Relaxed point defects in K2AgSb (Cmcm)

Each is one defect in a periodic cell, named by the atoms that it adds and removes. Nearby atoms may have rearranged, and its site needn't be the most stable one. Unless it was free, the lattice is the bulk crystal's, which may come from another functional.

One interstitial H atom (Ag24HK48Sb24, charge +1), relaxed in r2SCAN:
97
Lattice="10.4882 -8.3362 0 10.4882 8.3362 0 0 0 18.7989" pbc="T T T"
Ag 5.28 -4.166 0.005
Ag 15.729 -4.161 0.009
Sb 10.334 -6.15 1.582
K 8.664 -2.83 1.568
K 12.306 -2.758 1.567
Sb 5.25 -1.968 1.571
Sb 15.749 -1.954 1.569
K 3.517 1.156 1.56
K 7.064 1.242 1.57
K 13.913 1.233 1.568
K 17.447 1.226 1.579
Sb 10.491 2.197 1.567
K 8.67 5.347 1.568
K 12.324 5.345 1.576
H 11.955 -5.503 1.731
Ag 5.264 -4.167 3.135
Ag 15.717 -4.163 3.124
Ag 10.488 0.012 3.148
Ag 0.024 -0.012 3.17
Sb 10.494 -2.205 4.692
K 3.479 -1.25 4.732
K 7.055 -1.209 4.72
K 13.941 -1.222 4.733
K 17.516 -1.248 4.732
Sb 5.233 1.973 4.688
Sb 15.743 1.966 4.695
K 8.679 2.932 4.712
K 12.299 2.926 4.71
Sb 10.505 6.149 4.692
K 12.314 -5.357 4.763
K 8.643 -5.329 4.82
Ag 10.499 -8.322 6.274
Ag 5.26 -4.169 6.266
Ag 15.727 -4.168 6.262
Ag 10.498 0 6.256
Sb 10.496 -6.128 7.848
Sb 5.255 -1.973 7.835
Sb 15.739 -1.976 7.835
K 7.042 1.245 7.839
K 13.946 1.242 7.845
Sb 10.493 2.201 7.816
K 8.702 -2.911 7.867
K 12.29 -2.917 7.855
K 3.455 1.233 7.855
K 17.534 1.225 7.86
K 8.694 5.399 7.861
K 12.297 5.396 7.856
Ag 5.258 -4.167 9.403
Ag 0.014 0.002 9.404
Ag 10.501 0.013 9.395
Ag 5.256 4.168 9.404
K 8.697 -5.389 10.969
K 12.304 -5.382 10.967
Sb 10.502 -2.176 10.969
K 3.463 -1.234 10.97
K 7.051 -1.219 10.967
K 13.951 -1.225 10.968
K 17.539 -1.231 10.966
Sb 5.259 1.97 10.967
Sb 15.74 1.973 10.967
K 8.703 2.927 10.97
K 12.294 2.929 10.968
Sb 10.502 6.14 10.968
Ag 5.264 -4.167 12.533
Ag 0.019 0.004 12.532
Ag 10.504 0.014 12.542
Ag 5.262 4.169 12.531
Sb 10.506 -6.125 14.087
K 8.709 -2.911 14.069
K 12.298 -2.915 14.079
Sb 5.265 -1.975 14.105
Sb 15.747 -1.972 14.099
K 3.463 1.234 14.083
K 7.049 1.244 14.095
K 13.956 1.244 14.095
K 17.543 1.225 14.078
Sb 10.501 2.203 14.119
K 8.703 5.405 14.075
K 12.306 5.395 14.083
Ag 10.516 -8.312 15.666
Ag 5.278 -4.17 15.672
Ag 10.508 0.003 15.679
Ag 5.254 4.17 15.669
K 8.668 -5.326 17.122
K 12.328 -5.352 17.174
Sb 10.506 -2.204 17.241
K 3.5 -1.255 17.205
K 7.07 -1.202 17.217
K 13.953 -1.221 17.201
K 17.524 -1.245 17.208
Sb 5.247 1.975 17.243
Sb 15.764 1.968 17.244
K 8.69 2.936 17.223
K 12.313 2.935 17.229
Sb 10.522 6.166 17.254
Ag 0.097 0.002 18.781
Ag 10.495 0.013 18.786

One interstitial H atom (Ag24HK48Sb24, charge -1), relaxed in r2SCAN:
97
Lattice="10.4882 -8.3362 0 10.4882 8.3362 0 0 0 18.7989" pbc="T T T"
Ag 0.055 -0.031 0.023
Ag 10.508 -0.007 -0.002
Ag 5.27 4.162 0.001
Ag 5.6 -4.237 0.085
H 7.349 -4.638 0.508
K 14.006 1.302 1.527
K 17.605 1.319 1.492
Sb 10.616 -6.203 1.612
K 8.678 -2.9 1.607
K 12.292 -2.943 1.563
Sb 15.746 -1.973 1.567
Sb 5.163 -1.911 1.628
K 7.06 1.202 1.574
K 3.522 1.251 1.583
Sb 10.501 2.18 1.58
K 8.708 5.408 1.577
K 12.321 5.389 1.568
Ag 5.281 4.176 3.15
Ag 5.201 -4.113 3.175
Ag 0.078 -0.045 3.18
Ag 10.515 -0.008 3.153
K 8.699 -5.41 4.64
K 12.322 -5.402 4.71
Sb 10.508 -2.205 4.723
K 3.427 -1.199 4.687
K 7.031 -1.235 4.69
K 13.956 -1.213 4.683
K 17.547 -1.201 4.681
Sb 5.284 1.987 4.733
Sb 15.758 1.98 4.707
K 8.71 2.918 4.705
K 12.322 2.938 4.694
Sb 10.473 6.091 4.747
Ag 5.258 -4.16 6.274
Ag 10.508 -0.007 6.287
Ag 5.271 4.184 6.292
Ag 10.489 8.308 6.288
Sb 10.493 -6.146 7.831
K 8.686 -2.96 7.829
K 12.303 -2.951 7.84
Sb 5.25 -1.964 7.846
K 3.454 1.222 7.837
K 7.059 1.213 7.841
K 13.949 1.236 7.828
K 17.539 1.235 7.822
K 8.682 5.377 7.839
K 12.303 5.381 7.84
Sb 15.736 -1.952 7.856
Sb 10.502 2.195 7.854
Ag 5.255 -4.169 9.405
Ag 10.497 -0.013 9.411
Ag 5.251 4.167 9.408
Ag 10.495 8.324 9.402
K 8.69 -5.413 10.983
K 12.296 -5.416 10.981
Sb 10.491 -2.221 10.971
K 3.449 -1.241 10.986
K 7.042 -1.243 10.986
K 13.939 -1.239 10.969
K 17.536 -1.221 10.977
Sb 5.247 1.945 10.955
Sb 15.739 1.965 10.968
K 8.68 2.933 10.979
K 12.298 2.936 10.979
Sb 10.496 6.122 10.969
Ag 10.476 -0.011 12.53
Ag 5.256 4.141 12.524
Ag 15.732 4.163 12.541
Ag 10.498 8.321 12.537
Sb 10.488 -6.153 14.104
K 8.678 -2.963 14.137
K 12.296 -2.96 14.113
Sb 5.25 -1.976 14.11
Sb 15.737 -1.996 14.08
K 3.449 1.209 14.129
K 7.05 1.194 14.129
K 13.899 1.187 14.085
K 17.507 1.236 14.138
Sb 10.464 2.199 14.082
K 8.69 5.385 14.112
K 12.307 5.377 14.124
Ag 10.501 -0.004 15.653
Ag 5.262 4.147 15.658
Ag 15.691 4.149 15.672
Ag 10.484 8.319 15.668
Sb 15.638 1.913 17.134
Sb 10.516 -2.196 17.221
K 13.943 -1.235 17.231
K 17.517 -1.224 17.228
Sb 5.261 1.958 17.238
K 8.701 2.907 17.244
K 12.31 2.942 17.241
Sb 10.472 6.125 17.23
K 8.644 -5.435 17.304
K 12.283 -5.431 17.263
K 7.025 -1.388 17.318
K 3.467 -1.298 17.303

One interstitial H atom (Ag24HK48Sb24, atomic moments summing to 0.5 μB), relaxed in r2SCAN:
97
Lattice="10.4882 -8.3362 0 10.4882 8.3362 0 0 0 18.7989" pbc="T T T"
Ag 5.268 -4.179 0.008
Ag 10.497 -0.004 0.007
Ag 5.26 4.164 0.004
Ag 0.258 -0.04 0.067
H 1.925 -0.497 0.365
K 12.326 5.418 1.547
Sb 10.421 -6.13 1.592
K 8.727 -2.922 1.573
K 12.294 -2.944 1.576
Sb 5.305 -1.992 1.584
Sb 15.732 -1.973 1.572
K 3.452 1.235 1.579
K 7.045 1.228 1.573
K 13.925 1.23 1.572
K 17.511 1.226 1.575
Sb 10.493 2.203 1.569
K 8.7 5.404 1.575
Ag 5.28 -4.184 3.146
Ag 10.497 0.004 3.134
Ag 5.252 4.168 3.145
Ag 20.901 0.041 3.203
K 8.668 -5.374 4.712
K 12.288 -5.395 4.713
Sb 10.498 -2.193 4.707
K 3.453 -1.236 4.685
K 7.05 -1.231 4.709
K 13.934 -1.234 4.703
K 17.53 -1.233 4.71
Sb 5.247 1.966 4.708
Sb 15.728 1.956 4.709
K 8.689 2.937 4.7
K 12.294 2.942 4.696
Sb 10.488 6.142 4.708
Ag 10.487 -8.334 6.28
Ag 10.485 0.006 6.268
Ag 5.25 4.163 6.273
Ag 15.724 4.161 6.27
Sb 10.485 -6.13 7.843
K 8.695 -2.931 7.84
K 12.283 -2.931 7.84
Sb 5.245 -1.973 7.829
Sb 15.728 -1.974 7.834
K 3.436 1.228 7.838
K 7.042 1.225 7.834
K 13.921 1.229 7.833
K 17.528 1.226 7.84
Sb 10.486 2.2 7.833
K 8.689 5.391 7.837
K 12.291 5.4 7.833
Ag 10.486 -8.334 9.405
Ag 10.476 0 9.401
Ag 5.245 4.166 9.403
Ag 15.727 4.166 9.397
K 8.686 -5.392 10.969
K 12.294 -5.4 10.969
Sb 10.487 -2.196 10.969
K 3.445 -1.234 10.966
K 7.04 -1.232 10.967
K 13.929 -1.234 10.97
K 17.527 -1.228 10.962
Sb 5.245 1.969 10.97
Sb 15.728 1.97 10.968
K 8.693 2.924 10.96
K 12.285 2.927 10.965
Sb 10.488 6.133 10.965
Ag 5.248 -4.17 12.531
Ag 10.478 -0.004 12.541
Ag 5.244 4.168 12.533
Ag 10.487 8.332 12.536
Sb 10.485 -6.142 14.11
K 8.697 -2.937 14.113
K 12.292 -2.948 14.113
Sb 5.247 -1.977 14.097
Sb 15.73 -1.972 14.101
K 3.445 1.226 14.106
K 7.047 1.222 14.1
K 13.923 1.223 14.101
K 17.526 1.231 14.103
Sb 10.488 2.195 14.101
K 8.671 5.369 14.073
K 12.292 5.385 14.093
Ag 20.924 -0.016 15.639
Ag 10.49 -0.005 15.669
Ag 5.267 4.17 15.667
Ag 15.733 4.163 15.666
K 8.685 -5.407 17.249
Sb 10.502 -2.203 17.235
K 3.468 -1.26 17.232
K 7.048 -1.234 17.237
K 13.935 -1.247 17.237
K 17.51 -1.222 17.243
Sb 5.262 1.972 17.229
Sb 15.718 1.965 17.234
K 8.694 2.918 17.242
K 12.282 2.92 17.23
Sb 10.425 6.136 17.194
K 12.292 -5.452 17.267
